Relaxed surfaces of AgAsS (Pnma)

Miller indices refer to the conventional cell with roughly a = 12.1 Å, b = 4.0 Å, c = 6.1 Å. A slab's termination, or an adsorbate's site, needn't be the most stable one. Unless it was free, the lattice is the bulk crystal's, which may come from another functional.

A (213) slab (28 Ag, 28 As and 28 S atoms), relaxed in r2SCAN+rVV10 with the first 38 atoms held:
84
Lattice="12.9463 0 0 -6.1848 12.4909 0 0 0 28.9932" pbc="T T F"
Ag 9.357 4.317 11.731
Ag 8.045 0.078 12.15
S -1.121 4.067 12.274
Ag 2.883 6.275 12.312
As -0.688 1.9 12.488
As -3.781 8.393 12.562
S 2.483 10.191 12.681
S 5.352 6.189 12.904
As -1.33 7.987 13.023
As 1.763 1.989 13.097
Ag 4.952 10.105 13.273
S -3.99 12.314 13.311
Ag 5.976 3.811 13.435
Ag -1.521 12.063 13.854
S 8.445 3.561 13.978
Ag -0.497 5.77 14.016
As 8.877 1.394 14.193
As 5.785 7.888 14.266
S -0.897 9.685 14.385
S 1.971 5.683 14.608
As 8.236 7.481 14.727
As 11.328 1.483 14.801
Ag 1.571 9.599 14.977
S 5.576 11.808 15.015
Ag 2.595 3.305 15.139
Ag -4.902 11.557 15.558
S 5.064 3.055 15.682
Ag 9.068 5.264 15.72
As 5.496 0.888 15.897
As 2.404 7.382 15.97
S -4.278 9.18 16.089
S -1.409 5.177 16.312
As 4.855 6.975 16.431
As 7.947 0.977 16.505
Ag -1.809 9.093 16.681
S 2.195 11.302 16.72
Ag -0.786 2.8 16.843
Ag 4.664 11.051 17.262
S 3.173 7.812 7.561
Ag 4.915 6.275 8.392
Ag 2.145 6.038 8.822
S 9.351 1.25 9.057
As 3.002 9.489 9.085
As 6.011 2.723 9.312
S 6.634 4.848 9.298
As 5.395 9.306 9.33
S -0.352 7.205 9.359
Ag -2.477 6.519 10.081
As 8.156 2.279 10.5
S 2.803 4.392 10.543
Ag 10.961 0.533 10.681
As 2.67 2.159 10.79
Ag 0.436 5.285 10.838
Ag 5.871 7.309 10.77
As -0.358 8.939 10.835
S 5.843 10.85 10.958
S 8.46 6.682 11.275
As 2.05 8.504 11.269
S 5.635 0.109 11.533
As 5.022 2.268 11.57
Ag -4.975 10.516 11.988
Ag 6.049 4.853 17.005
As 2.237 0.61 17.424
S 1.624 2.769 17.461
As -0.976 6.865 17.724
S 5.561 8.687 17.718
S 8.177 4.518 18.035
As 4.589 0.719 18.203
As 1.432 6.43 18.158
Ag 8.149 8.06 18.223
Ag 0.638 10.084 18.155
Ag 9.244 2.345 18.312
As 12.049 0.599 18.494
S -1.729 10.977 18.451
Ag 3.551 8.849 18.912
S 1.426 8.164 19.634
As 1.248 0.155 19.681
As 8.626 6.063 19.663
S 7.386 10.521 19.695
S 10.854 1.628 19.936
As -1.928 5.88 19.908
Ag -1.071 9.331 20.171
Ag -3.841 9.094 20.601
S -2.099 7.557 21.432

A (213) slab (40 Ag, 40 As and 40 S atoms), relaxed in r2SCAN+rVV10 with the first 38 atoms held:
120
Lattice="12.9463 0 0 -6.1848 12.4909 0 0 0 34.1055" pbc="T T F"
S -0.897 9.685 14.385
S 1.971 5.683 14.608
As 8.236 7.481 14.727
As 11.328 1.483 14.801
Ag 1.571 9.599 14.977
S 5.576 11.808 15.015
Ag 2.595 3.305 15.139
Ag -4.902 11.557 15.558
S 5.064 3.055 15.682
Ag 9.068 5.264 15.72
As 5.496 0.888 15.897
As 2.404 7.382 15.97
S -4.278 9.18 16.089
S -1.409 5.177 16.312
As 4.855 6.975 16.431
As 7.947 0.977 16.505
Ag -1.809 9.093 16.681
S 2.195 11.302 16.72
Ag -0.786 2.8 16.843
Ag 4.664 11.051 17.262
S 1.683 2.549 17.386
Ag 5.688 4.758 17.425
As 2.116 0.382 17.601
As -0.977 6.876 17.674
S 5.287 8.674 17.794
S 8.156 4.671 18.016
As 1.474 6.469 18.135
As 4.567 0.471 18.209
Ag 7.756 8.587 18.385
S -1.186 10.796 18.424
Ag 8.78 2.294 18.547
Ag 1.283 10.545 18.966
S 11.249 2.043 19.09
Ag 2.307 4.252 19.129
As 5.496 12.367 19.305
As 8.589 6.37 19.378
S 1.907 8.168 19.498
S 4.776 4.165 19.72
S 3.161 7.909 7.678
Ag 4.899 6.382 8.524
S 9.277 1.194 9.043
Ag 2.125 6.17 9.017
As 3.09 9.649 9.124
As 5.953 2.796 9.205
S 6.593 4.9 9.353
As 5.465 9.298 9.4
S -0.345 7.216 9.475
Ag -2.51 6.57 10.147
As 8.081 2.324 10.412
Ag 10.846 0.472 10.705
S 2.762 4.458 10.668
As 2.569 2.222 10.764
As -0.369 9.035 10.827
S 6.119 10.99 10.832
Ag 5.561 7.425 11.049
Ag 0.393 5.291 11.062
S 8.367 6.807 11.246
S 5.617 0.09 11.318
As 2.087 8.701 11.28
As 4.957 2.243 11.437
Ag 9.08 4.414 11.683
Ag 8.033 0.168 11.939
S -1.337 4.006 12.252
Ag 2.881 6.522 12.341
Ag -4.885 10.663 12.255
As -0.782 1.848 12.5
As -3.798 8.408 12.615
S 2.623 10.365 12.693
As -1.289 8.018 12.957
Ag 5.189 10.096 13.037
As 1.686 2.063 13.085
S 5.331 6.066 13.066
Ag 5.929 3.612 13.34
S -3.782 12.481 13.475
Ag -1.192 12.091 13.69
S 8.388 3.561 14.025
Ag -0.507 5.75 13.961
As 8.879 1.412 14.175
As 5.787 7.873 14.28
As -1.909 5.977 19.826
As -5 12.439 19.931
Ag 4.385 8.101 20.144
S -4.51 10.289 20.081
Ag 5.07 1.76 20.415
S 7.66 1.37 20.63
Ag -2.05 10.239 20.766
S -1.452 7.785 21.039
As 2.192 11.788 21.02
Ag -1.311 3.755 21.068
As 5.167 5.832 21.149
S 1.255 3.486 21.413
As 7.676 5.442 21.49
As 4.661 12.003 21.606
Ag 0.997 7.329 21.764
Ag 8.763 3.188 21.851
S 5.215 9.845 21.853
Ag 2.03 1.192 22.167
Ag 7.744 9.437 22.422
As -1.079 11.608 22.669
S 4.446 1.27 22.787
As 1.791 5.15 22.825
S 8.458 7.044 22.859
Ag 3.485 8.56 23.044
Ag -1.682 6.426 23.056
S 10.705 2.861 23.273
As 4.247 4.816 23.278
As 1.309 11.629 23.341
Ag 12.163 0.888 23.4
S 1.116 9.393 23.438
As -4.202 11.527 23.694
Ag 6.388 7.281 23.958
S 4.223 6.635 24.631
As -1.587 4.553 24.705
S -2.715 8.951 24.752
As -2.074 11.055 24.9
As 0.788 4.202 24.981
S 0.786 0.166 25.062
Ag 1.753 7.681 25.088
Ag -1.02 7.469 25.581
S 0.717 5.942 26.427

A (311) slab (20 Ag, 20 As and 20 S atoms), relaxed in r2SCAN+rVV10 with the first 26 atoms held:
60
Lattice="7.1338 0 0 -0.9986 15.3963 0 0 0 28.5673" pbc="T T F"
S 0.035 1.135 11.606
S 0.964 11.407 11.943
As 6.432 6.14 12.143
Ag 4.734 0.751 12.218
Ag 4.921 8.175 12.556
As 0.179 13.288 12.823
S 3.602 2.857 12.998
S 2.486 7.658 13.061
As 4.91 12.623 13.235
Ag 1.167 2.339 13.502
Ag 1.354 9.764 13.84
As 6.789 4.375 13.915
S 4.125 14.504 14.115
S 6.053 9.379 14.452
As 4.387 4.112 14.652
Ag 1.69 14.119 14.727
Ag 2.876 6.147 15.065
As 5.268 11.26 15.332
S 1.557 0.829 15.507
S 0.441 5.63 15.57
As 2.865 10.595 15.744
Ag 6.255 0.311 16.011
Ag 6.443 7.736 16.349
As 4.744 2.347 16.424
S 2.08 12.476 16.624
S 4.007 7.352 16.961
S 0.508 6.74 8.103
Ag 2.157 5.023 8.399
S 3.685 3.16 8.553
As 2.118 1.626 8.725
As 3.519 8.566 8.833
Ag 4.838 6.479 9.247
S 3.202 13.947 9.375
As 1.263 8.095 9.671
Ag 0.586 3.09 10.099
As 3.03 0.028 10.441
S 5.851 4.651 10.596
S 4.285 9.795 10.578
Ag -0.413 9.765 10.652
As -0.316 14.551 10.73
Ag 3.228 4.332 10.936
Ag 3.334 12.144 11.05
As 1.689 6.395 11.425
As 2.354 2.092 17.142
Ag -0.291 11.739 17.518
Ag 0.815 4.154 17.632
As 3.359 9.332 17.837
Ag 3.457 14.118 17.915
S 5.325 3.836 17.971
S 5.893 14.088 17.989
As 1.012 8.458 18.126
Ag 3.456 5.396 18.468
As 2.78 0.392 18.896
S -0.158 9.936 19.192
Ag 6.338 2.008 19.321
As -0.475 15.317 19.734
As 1.924 6.861 19.843
S 0.357 5.326 20.015
Ag 1.885 3.464 20.168
S 3.534 1.746 20.464

A (311) slab (28 Ag, 28 As and 28 S atoms), relaxed in r2SCAN+rVV10 with the first 26 atoms held:
84
Lattice="7.1338 0 0 -0.9986 15.3963 0 0 0 33.5852" pbc="T T F"
S 4.125 14.504 14.115
S 6.053 9.379 14.452
As 4.387 4.112 14.652
Ag 1.69 14.119 14.727
Ag 2.876 6.147 15.065
As 5.268 11.26 15.332
S 1.557 0.829 15.507
S 0.441 5.63 15.57
As 2.865 10.595 15.744
Ag 6.255 0.311 16.011
Ag 6.443 7.736 16.349
As 4.744 2.347 16.424
S 2.08 12.476 16.624
S 4.007 7.352 16.961
As 2.342 2.084 17.161
Ag -0.355 12.091 17.236
Ag 0.831 4.12 17.574
As 3.223 9.232 17.841
S 5.647 14.197 18.016
S 5.529 3.602 18.079
As 0.82 8.567 18.253
Ag 3.212 13.68 18.52
As 2.699 0.319 18.933
Ag 4.398 5.708 18.858
S 0.035 10.448 19.133
S 1.962 5.324 19.47
S 0.544 6.828 8.181
Ag 2.148 5.066 8.44
S 3.677 3.2 8.599
As 2.105 1.661 8.745
As 3.565 8.6 8.837
Ag 4.938 6.571 9.338
S 3.207 14.107 9.318
As 1.336 8.151 9.761
Ag 0.608 3.123 10.139
As 2.979 0.076 10.471
S 4.398 9.925 10.494
S 5.928 4.711 10.659
Ag -0.286 9.9 10.702
As -0.373 14.527 10.701
Ag 3.3 4.415 10.924
Ag 3.431 12.253 10.891
S 7.013 1.106 11.487
As 1.787 6.45 11.516
S 1.103 11.59 11.909
Ag 4.635 0.783 12.347
As 6.535 6.124 12.269
Ag 5.007 8.26 12.34
As 0.097 13.351 12.847
S 3.53 2.923 12.978
S 2.624 7.733 13.122
As 4.86 12.591 13.201
Ag 1.1 2.206 13.402
Ag 1.331 9.826 13.726
As 6.804 4.336 13.954
As 0.282 0.095 19.631
Ag 4.757 10.002 19.859
Ag 5.986 2.225 20.183
As 1.227 7.236 20.384
S 3.463 12.094 20.463
S 3.556 1.508 20.607
As 5.991 6.476 20.739
Ag 2.451 3.648 21.238
Ag 1.08 11.568 21.245
As -0.448 13.703 21.316
S 4.984 8.238 21.676
S 0.073 3.326 22.098
As 4.301 13.377 22.07
Ag 3.786 0.016 22.662
Ag 2.656 7.575 22.694
As 6.46 5.301 22.884
Ag 6.373 9.928 22.883
S 0.16 15.116 22.926
As 4.107 4.355 23.114
S 1.689 9.903 23.091
Ag 6.478 1.308 23.446
As 4.752 11.677 23.824
Ag 1.149 13.257 24.247
S 2.881 5.721 24.268
As 2.522 11.227 24.748
As 4.981 2.77 24.841
S 3.409 1.231 24.986
Ag 3.939 14.761 25.145
S 5.543 12.999 25.405

A (401) slab (32 Ag, 32 As and 32 S atoms), relaxed in r2SCAN+rVV10 with the first 42 atoms held:
96
Lattice="7.6392 0 0 0 26.9113 0 0 0 27.9833" pbc="T T F"
Ag 0.955 14.98 12.073
Ag 4.774 14.98 12.073
As 0.955 19.594 12.307
As 4.774 19.594 12.307
Ag 2.865 11.373 12.562
Ag 6.684 11.373 12.562
S 2.865 16.516 12.741
S 6.684 16.516 12.741
As 0.955 7.372 12.921
As 4.774 7.372 12.921
S 2.865 3.49 12.954
S 6.684 3.49 12.954
As 2.865 8.951 13.416
As 6.684 8.951 13.416
S 0.955 12.833 13.383
S 4.774 12.833 13.383
S 0.955 26.719 13.596
S 4.774 26.719 13.596
Ag 0.955 4.95 13.775
Ag 4.774 4.95 13.775
As 2.865 23.641 14.03
As 6.684 23.641 14.03
Ag 2.865 1.343 14.264
Ag 6.684 1.343 14.264
Ag 0.955 20.376 14.754
Ag 4.774 20.376 14.754
As 0.955 24.989 14.988
As 4.774 24.989 14.988
Ag 2.865 16.769 15.243
Ag 6.684 16.769 15.243
S 2.865 21.912 15.421
S 6.684 21.912 15.421
S 2.865 8.886 15.635
S 6.684 8.886 15.635
As 0.955 12.768 15.602
As 4.774 12.768 15.602
As 2.865 14.347 16.097
As 6.684 14.347 16.097
S 0.955 18.229 16.064
S 4.774 18.229 16.064
S 0.955 5.203 16.277
S 4.774 5.203 16.277
Ag 2.347 0.407 7.946
Ag 7.174 0.416 7.945
S 0.948 2.51 8.017
S 4.763 1.294 8.193
As 2.176 24.791 8.165
As 7.396 24.802 8.172
As 0.959 2.097 10.205
S 2.705 24.913 10.304
S 6.881 24.926 10.314
As 4.775 1.698 10.366
Ag 2.955 5.984 10.453
Ag 6.618 5.982 10.453
As 2.943 3.493 10.732
As 6.612 3.49 10.733
S 0.967 7.497 10.712
S 4.788 7.673 10.723
S 0.956 21.21 10.815
S 4.778 21.286 10.894
Ag 4.789 26.013 11.148
Ag 0.989 26.622 11.125
As 2.859 18.252 11.298
As 6.69 18.25 11.301
Ag 2.816 22.699 11.607
Ag 6.737 22.705 11.604
Ag 0.916 10.339 16.508
Ag 4.734 10.341 16.549
As 2.927 2.078 16.742
As 6.745 2.076 16.74
Ag 2.861 6.748 17.036
Ag 6.681 6.745 17.031
Ag 0.969 26.229 17.158
Ag 4.789 26.225 17.16
As 1.02 3.459 17.645
As 4.842 3.459 17.645
As 0.26 18.425 18.182
As 5.475 18.436 18.182
S 2.875 0.495 18.278
S 6.695 0.495 18.28
S 6.674 14.234 18.318
S 2.865 14.352 18.339
Ag 0.95 16.003 18.405
Ag 4.719 16.036 18.391
Ag 7.217 11.935 18.772
Ag 3.351 12.039 18.89
S 1.407 10.385 19.005
S 5.169 10.438 19.044
As 2.932 7.423 19.519
As 6.751 7.442 19.508
Ag 1.125 4.632 19.839
Ag 4.961 4.628 19.839
As 1.044 8.759 20.505
As 4.856 8.764 20.508
S 3.048 5.747 20.97
S 6.864 5.775 20.969

A (401) slab (48 Ag, 48 As and 48 S atoms), relaxed in r2SCAN+rVV10 with the first 42 atoms held:
144
Lattice="7.6392 0 0 0 26.9113 0 0 0 33.3451" pbc="T T F"
Ag 0.955 20.376 14.754
Ag 4.774 20.376 14.754
As 0.955 24.989 14.988
As 4.774 24.989 14.988
Ag 2.865 16.769 15.243
Ag 6.684 16.769 15.243
S 2.865 21.912 15.421
S 6.684 21.912 15.421
S 2.865 8.886 15.635
S 6.684 8.886 15.635
As 0.955 12.768 15.602
As 4.774 12.768 15.602
As 2.865 14.347 16.097
As 6.684 14.347 16.097
S 0.955 18.229 16.064
S 4.774 18.229 16.064
S 0.955 5.203 16.277
S 4.774 5.203 16.277
Ag 0.955 10.346 16.456
Ag 4.774 10.346 16.456
As 2.865 2.125 16.711
As 6.684 2.125 16.711
Ag 2.865 6.739 16.945
Ag 6.684 6.739 16.945
Ag 0.955 25.772 17.435
Ag 4.774 25.772 17.435
As 0.955 3.474 17.669
As 4.774 3.474 17.669
Ag 2.865 22.165 17.924
Ag 6.684 22.165 17.924
S 2.865 0.396 18.102
S 6.684 0.396 18.102
S 2.865 14.282 18.316
S 6.684 14.282 18.316
As 0.955 18.164 18.282
As 4.774 18.164 18.282
S 0.955 23.625 18.744
S 4.774 23.625 18.744
As 2.865 19.743 18.778
As 6.684 19.743 18.778
S 0.955 10.599 18.958
S 4.774 10.599 18.958
As 0.733 24.742 7.602
Ag 7.11 0.079 8.013
S 1.256 1.76 8.2
S 5.083 1.533 8.292
As 6.142 24.67 8.378
Ag 3.24 26.866 8.63
S 2.261 24.743 9.286
As 1.177 1.793 10.397
As 5.033 1.686 10.514
Ag 3.295 5.844 10.482
Ag 6.425 5.867 10.496
S 6.276 25.187 10.533
As 3.139 3.341 10.75
S 4.849 7.792 10.673
S 0.861 21.455 10.688
As 6.865 3.391 10.786
S 1.051 7.073 10.77
S 4.625 21.634 10.88
As 2.806 18.53 11.221
As 6.617 18.567 11.215
Ag 1.092 25.632 11.257
Ag 3.903 25.725 11.297
Ag 6.705 22.902 11.589
Ag 2.61 23.049 11.563
As 0.916 19.852 12.214
As 4.71 19.895 12.234
S 2.576 16.848 12.691
S 6.35 16.902 12.694
As 1.065 7.226 12.948
As 4.872 7.448 12.865
Ag 4.426 15.287 12.889
Ag 0.564 15.354 12.923
S 3.157 3.414 12.986
S 6.889 3.489 13.022
Ag 2.897 11.364 13.067
Ag 6.766 11.36 13.074
As 2.91 8.901 13.415
As 6.809 8.896 13.418
S 4.822 12.947 13.354
S 1 13.004 13.358
S 0.899 26.65 13.505
S 4.686 26.673 13.553
Ag 4.997 5.032 13.724
Ag 1.271 4.778 13.839
As 6.696 23.632 14.04
As 2.861 23.652 14.049
Ag 6.6 1.3 14.226
Ag 2.762 1.285 14.279
Ag 0.952 15.736 19.161
Ag 4.772 15.736 19.164
As 2.919 7.41 19.418
As 6.721 7.439 19.439
Ag 2.861 12.14 19.671
Ag 6.679 12.139 19.682
Ag 4.946 4.245 20.112
Ag 0.817 4.36 20.101
Ag 3.74 1.44 20.288
Ag 6.576 1.472 20.339
As 0.994 8.828 20.327
As 4.818 8.836 20.33
S 2.906 5.701 20.791
As 0.646 23.643 20.946
As 4.471 23.653 20.946
S 6.685 5.877 21
S 6.491 19.727 20.991
S 2.703 19.755 20.99
S 1.387 2.042 21.098
As 2.517 25.29 21.153
As 6.345 25.282 21.29
S 0.978 16.102 21.634
S 4.79 16.1 21.638
Ag 0.706 21.181 21.825
Ag 4.55 21.21 21.906
As 2.946 12.991 22.109
As 6.769 12.995 22.117
S 5.439 2.351 22.346
Ag 0.933 10.174 22.444
Ag 4.833 10.178 22.45
Ag 6.718 17.631 22.41
Ag 2.898 17.654 22.389
Ag 4.361 0.291 22.969
As 1.042 14.375 23.031
As 4.866 14.371 23.031
As 1.511 2.403 23.277
S 2.668 25.508 23.42
S 2.878 11.317 23.545
S 6.433 25.26 23.545
S 6.702 11.366 23.612
Ag 0.581 0.046 23.671
As 6.926 2.283 24.062
Ag 7.232 23.022 24.057
Ag 3.285 23.212 24.101
S 1.403 21.443 24.256
S 5.111 21.57 24.345
As 2.915 18.498 24.824
As 6.726 18.543 24.821
Ag 1.111 15.707 25.154
Ag 5.015 15.697 25.151
As 1.021 19.853 25.798
As 4.815 19.879 25.805
S 3.072 16.808 26.255
S 6.883 16.89 26.301

A (401) slab (48 Ag, 48 As and 48 S atoms), relaxed in r2SCAN+rVV10 with the first 42 atoms held:
144
Lattice="7.6392 0 0 0 26.9113 0 0 0 33.3451" pbc="T T F"
Ag 0.955 20.376 14.754
Ag 4.774 20.376 14.754
As 0.955 24.989 14.988
As 4.774 24.989 14.988
Ag 2.865 16.769 15.243
Ag 6.684 16.769 15.243
S 2.865 21.912 15.421
S 6.684 21.912 15.421
S 2.865 8.886 15.635
S 6.684 8.886 15.635
As 0.955 12.768 15.602
As 4.774 12.768 15.602
As 2.865 14.347 16.097
As 6.684 14.347 16.097
S 0.955 18.229 16.064
S 4.774 18.229 16.064
S 0.955 5.203 16.277
S 4.774 5.203 16.277
Ag 0.955 10.346 16.456
Ag 4.774 10.346 16.456
As 2.865 2.125 16.711
As 6.684 2.125 16.711
Ag 2.865 6.739 16.945
Ag 6.684 6.739 16.945
Ag 0.955 25.772 17.435
Ag 4.774 25.772 17.435
As 0.955 3.474 17.669
As 4.774 3.474 17.669
Ag 2.865 22.165 17.924
Ag 6.684 22.165 17.924
S 2.865 0.396 18.102
S 6.684 0.396 18.102
S 2.865 14.282 18.316
S 6.684 14.282 18.316
As 0.955 18.164 18.282
As 4.774 18.164 18.282
S 0.955 23.625 18.744
S 4.774 23.625 18.744
As 2.865 19.743 18.778
As 6.684 19.743 18.778
S 0.955 10.599 18.958
S 4.774 10.599 18.958
As 0.734 24.757 7.593
Ag 7.105 0.091 8.012
S 1.247 1.777 8.198
S 5.075 1.545 8.292
As 6.145 24.677 8.372
Ag 3.231 26.88 8.623
S 2.261 24.753 9.278
As 1.176 1.801 10.396
As 5.032 1.7 10.514
Ag 3.272 5.854 10.475
Ag 6.458 5.877 10.487
S 6.276 25.191 10.529
S 1.057 7.131 10.747
S 4.858 7.779 10.67
S 0.89 21.459 10.682
As 3.134 3.353 10.756
As 6.867 3.401 10.791
S 4.654 21.646 10.879
As 2.793 18.538 11.216
As 6.603 18.575 11.209
Ag 1.094 25.63 11.256
Ag 3.906 25.742 11.291
Ag 6.74 22.914 11.585
Ag 2.633 23.057 11.561
As 0.9 19.861 12.212
As 4.695 19.906 12.231
S 2.659 16.849 12.686
S 6.431 16.901 12.688
As 1.049 7.239 12.929
As 4.854 7.442 12.862
Ag 4.527 15.294 12.879
Ag 0.666 15.368 12.92
S 3.133 3.42 12.992
S 6.874 3.49 13.026
Ag 2.874 11.364 13.065
Ag 6.745 11.358 13.07
As 2.893 8.902 13.415
As 6.788 8.896 13.418
S 4.804 12.942 13.354
S 0.98 13.001 13.359
S 0.906 26.649 13.503
S 4.692 26.673 13.552
Ag 4.979 5.029 13.727
Ag 1.248 4.805 13.83
As 6.697 23.631 14.039
As 2.861 23.651 14.049
Ag 6.609 1.297 14.227
Ag 2.769 1.286 14.279
Ag 0.95 15.736 19.16
Ag 4.769 15.736 19.163
As 2.922 7.408 19.418
As 6.722 7.437 19.439
Ag 2.862 12.139 19.67
Ag 6.679 12.139 19.679
Ag 4.95 4.239 20.113
Ag 0.83 4.36 20.098
Ag 3.75 1.425 20.294
Ag 6.586 1.467 20.343
As 0.996 8.827 20.326
As 4.819 8.835 20.33
S 2.915 5.704 20.797
As 0.695 23.653 20.95
S 6.692 5.873 20.996
S 6.516 19.733 20.992
S 2.724 19.756 20.992
As 4.517 23.661 20.95
S 1.398 2.043 21.099
As 2.57 25.301 21.162
As 6.396 25.291 21.289
S 1.016 16.101 21.634
S 4.828 16.1 21.638
Ag 0.733 21.192 21.822
Ag 4.574 21.216 21.895
As 2.932 12.985 22.109
As 6.754 12.99 22.116
S 5.452 2.355 22.349
Ag 0.967 10.169 22.446
Ag 6.76 17.634 22.401
Ag 2.938 17.655 22.387
Ag 4.855 10.173 22.453
Ag 4.383 0.293 22.983
As 1.028 14.373 23.03
As 4.85 14.369 23.03
As 1.525 2.414 23.275
S 2.678 25.515 23.432
S 6.443 25.279 23.545
S 2.907 11.317 23.553
S 6.731 11.36 23.609
Ag 0.596 0.059 23.677
As 6.941 2.3 24.063
Ag 7.185 23.026 24.073
Ag 3.252 23.212 24.114
S 1.371 21.459 24.266
S 5.083 21.571 24.345
As 2.945 18.492 24.826
As 6.758 18.534 24.819
Ag 1.091 15.697 25.158
Ag 4.977 15.686 25.155
As 1.055 19.851 25.801
As 4.852 19.876 25.806
S 3.041 16.803 26.264
S 6.851 16.875 26.295

A (512) slab (28 Ag, 28 As and 28 S atoms), relaxed in r2SCAN+rVV10:
84
Lattice="9.7293 0 0 -4.4634 16.8303 0 0 0 26.3869" pbc="T T F"
S 0.68 1.118 7.802
S 7.094 9 7.812
S 7.049 4.604 8.16
As 3.381 15.388 8.226
Ag 8.337 2.478 8.262
As 0.567 6.71 8.267
As 2.844 7.256 8.343
As -3.934 15.863 8.332
Ag 4.583 5.267 8.488
S 6.86 0.451 8.788
S 3.667 11.908 8.854
Ag -0.693 9.022 9.147
Ag 5.892 10.71 9.096
As 0.375 13.39 9.47
Ag 1.132 2.966 9.596
S 3.731 3.041 9.63
Ag 5.975 7.842 9.603
Ag 4.5 0.693 9.721
As 2.87 13.634 9.993
As 0.109 5.231 10.141
As 7.341 5.508 10.151
S 3.661 7.574 10.423
Ag 3.28 10.081 10.498
S -0.442 15.217 10.503
Ag -2.963 15.682 10.781
S 0.689 9.944 10.905
Ag 7.865 1.254 10.969
S 0.735 1.138 11.338
As -2.72 11.735 11.269
As -0.104 11.955 11.488
As 6.835 3.508 11.597
As 4.318 3.777 11.659
S 6.106 13.637 11.975
S 0.745 5.973 12.134
S 7.006 8.472 12.159
Ag 3.245 5.978 12.412
Ag 3.503 13.823 12.493
Ag 0.604 16.4 12.512
Ag -0.249 8.232 12.581
S 3.125 16.268 12.774
As 3.856 1.775 13.079
As 3.96 10.252 13.1
As 1.339 1.966 13.308
As 6.501 10.319 13.287
S 7.336 4.304 13.613
Ag 0.981 12.339 13.806
Ag 0.129 4.171 13.875
Ag 6.958 6.748 13.894
Ag -2.513 14.593 13.975
S 3.456 12.1 14.227
S -0.012 14.599 14.253
S 4.356 6.935 14.412
As -3.586 16.794 14.728
As 8.09 0.233 14.79
As 0.836 8.616 14.899
S 4.46 2.604 15.049
As 3.453 8.836 15.117
Ag 7.059 2.487 15.418
S 0.043 10.628 15.482
Ag 3.695 4.89 15.606
S 1.175 5.355 15.884
Ag -2.548 10.49 15.889
S -2.928 12.997 15.964
As 3.12 15.063 16.235
As 0.623 15.34 16.246
As 7.592 6.937 16.394
Ag 0.695 3.049 16.666
S 1.465 0.7 16.757
Ag 4.064 0.775 16.791
Ag 4.487 12.73 16.784
As 0.357 7.182 16.917
Ag 1.425 11.55 17.24
Ag 4.569 9.861 17.291
S 6.794 8.664 17.533
S 8.065 3.29 17.599
Ag -3.851 15.304 17.899
As -2.111 13.316 18.043
Ag 6.588 1.264 18.125
As 4.666 4.708 18.055
As 0.165 13.862 18.12
As 7.081 5.184 18.16
S 3.413 15.967 18.226
S 4.515 2.623 18.585
S 3.367 11.571 18.575

A (512) slab (40 Ag, 40 As and 40 S atoms), relaxed in r2SCAN+rVV10:
120
Lattice="9.7293 0 0 -4.4634 16.8303 0 0 0 31.4356" pbc="T T F"
S 0.568 1.214 7.729
S 7.16 9.032 7.872
S 6.894 4.629 8.091
As 3.318 15.428 8.142
Ag 8.182 2.503 8.212
As 0.464 6.749 8.188
As -3.999 15.944 8.228
As 2.755 7.26 8.251
Ag 4.41 5.198 8.446
S 3.802 11.991 8.844
S 6.809 0.454 8.859
Ag 6.059 10.812 9.142
Ag -0.627 9.101 9.194
Ag 0.972 2.958 9.607
S 3.586 3.008 9.632
Ag 5.913 7.917 9.599
As 0.488 13.447 9.556
Ag 4.403 0.694 9.683
As -0.018 5.258 10.049
As 3.009 13.725 9.983
As 7.202 5.515 10.087
S 3.587 7.589 10.323
Ag 3.404 10.123 10.425
S -0.334 15.251 10.612
Ag -2.866 15.695 10.56
S 0.803 10.05 10.907
Ag 7.85 1.217 11.03
S 0.682 1.072 11.317
As -2.612 11.881 11.297
As 6.728 3.487 11.517
As -0.025 12.029 11.553
As 4.21 3.729 11.654
S 0.647 6.037 12.016
Ag 3.152 5.972 12.244
S 6.999 8.484 12.206
S -3.296 13.811 12.18
Ag 3.9 14.025 12.384
Ag -0.246 8.346 12.464
Ag 0.563 16.357 12.701
As 4.055 10.262 13.034
S 3.075 16.312 12.957
As 3.761 1.733 13.127
As 6.575 10.399 13.249
As 1.254 1.937 13.28
S 7.295 4.311 13.498
Ag 0.083 4.184 13.655
Ag 6.772 6.724 13.93
Ag 0.869 12.431 13.935
S 3.409 12.168 13.969
S 4.214 6.773 14.337
Ag -2.462 14.571 14.426
S 0.065 14.697 14.63
As 0.99 8.575 14.739
As 0.821 0.016 14.845
As 8.061 0.345 14.94
S 4.328 2.632 15.082
As 3.505 8.746 15.052
Ag 6.843 2.577 15.297
S 0.44 10.551 15.602
Ag -2.067 10.695 15.56
S 1.024 5.034 15.833
Ag 3.531 4.89 15.876
Ag 4.35 13.007 16.139
As 7.689 6.839 16.383
S -2.863 12.953 16.354
As 3.132 15.24 16.496
As 0.644 15.569 16.59
As 0.474 7.01 16.696
S 1.4 0.888 16.806
Ag 3.927 1.014 17.01
S 6.98 8.812 17.098
Ag 0.596 3.154 17.501
S 7.785 3.417 17.466
Ag 4.421 8.861 17.505
Ag 1.382 11.401 17.78
S 3.898 11.274 17.937
As 4.619 5.186 18.187
As 0.211 13.648 18.156
As -2.297 13.852 18.308
As 7.139 5.323 18.402
S 3.656 16.103 18.479
Ag -3.562 16.058 18.735
Ag 1.71 7.239 18.971
Ag 7.293 1.56 19.051
S 4.195 7.101 19.23
Ag -1.687 9.613 19.192
S 4.76 1.774 19.256
S 0.817 9.548 19.419
As -2.745 11.856 19.781
As 1.489 3.556 19.882
As 4.465 12.098 19.919
As 4.077 3.704 20.139
S 0.783 14.513 20.119
Ag 3.344 14.368 20.405
S 0.661 5.535 20.529
S 1.798 0.334 20.824
Ag -0.133 16.72 20.876
Ag 7.789 5.462 21.011
S 7.607 7.996 21.113
As 3.992 10.07 21.349
As 1.482 10.326 21.386
As 8.185 1.86 21.453
Ag 5.281 7.668 21.837
S -2.122 12.576 21.803
Ag 0.493 12.627 21.829
Ag -2.939 14.891 21.752
As 0.977 2.138 21.879
Ag 2.091 6.484 22.242
Ag 5.135 4.773 22.294
S 7.391 3.594 22.592
S 4.384 15.13 22.576
Ag 6.784 10.387 22.99
As -1.29 8.324 23.185
As 1.001 8.836 23.248
Ag 3.012 13.082 23.223
As 1 16.471 23.207
As 7.876 0.157 23.293
S 4.3 10.956 23.345
S 4.034 6.553 23.564
S 0.896 14.371 23.706
